Relaxed point defects in WS (P63/m)

Each is one defect in a periodic cell, named by the atoms that it adds and removes. Nearby atoms may have rearranged, and its site needn't be the most stable one. Unless it was free, the lattice is the bulk crystal's, which may come from another functional.

One S vacancy (S23W24), relaxed in r2SCAN+D4:
47
Lattice="-8.1906 0 -4.3236 4.0953 7.0933 -4.3236 8.1906 -14.1866 0" pbc="T T T"
W 2.617 -7.48 -7.565
W 4.497 -5.532 -7.565
S 2.082 -5.037 -7.563
W 1.108 -1.117 -7.563
W -1.526 -0.404 -7.566
W 0.409 1.521 -7.567
S -2.037 2.051 -7.57
W -2.99 5.929 -7.568
S 0.807 -11.399 -5.365
S 6.158 -9.127 -5.446
W 3.683 -8.61 -5.39
S 1.308 -7.82 -5.412
W 5.581 -6.707 -5.388
W 2.992 -5.98 -5.388
S -3.335 -4.304 -5.416
S 4.91 -4.313 -5.443
S 2.027 -2.056 -5.392
W -0.416 -1.517 -5.41
S -2.806 -0.717 -5.389
S 5.398 -0.735 -5.412
W 1.509 0.404 -5.406
W -1.111 1.12 -5.414
S 0.756 2.796 -5.396
S 1.296 6.385 -5.401
S 6.878 -6.371 -3.271
S 3.348 -9.893 -3.238
W 5.219 -8.232 -3.241
W 2.593 -7.498 -3.243
S -1.306 -6.356 -3.241
W 4.513 -5.563 -3.241
S 2.076 -5.04 -3.238
S -0.756 -2.783 -3.245
S 7.426 -2.788 -3.238
W 1.115 -1.126 -3.243
W -1.505 -0.392 -3.241
S 2.774 0.739 -3.213
W 0.409 1.543 -3.243
S -2.037 2.061 -3.248
S 3.328 4.317 -3.245
W 7.082 -13.065 -1.093
S 6.13 -9.152 -1.084
W 3.687 -8.614 -1.071
W 5.61 -6.694 -1.076
W 2.988 -5.98 -1.073
W -0.42 -1.512 -1.097
W 1.478 0.392 -1.097
S 2.057 -2.029 -1.043
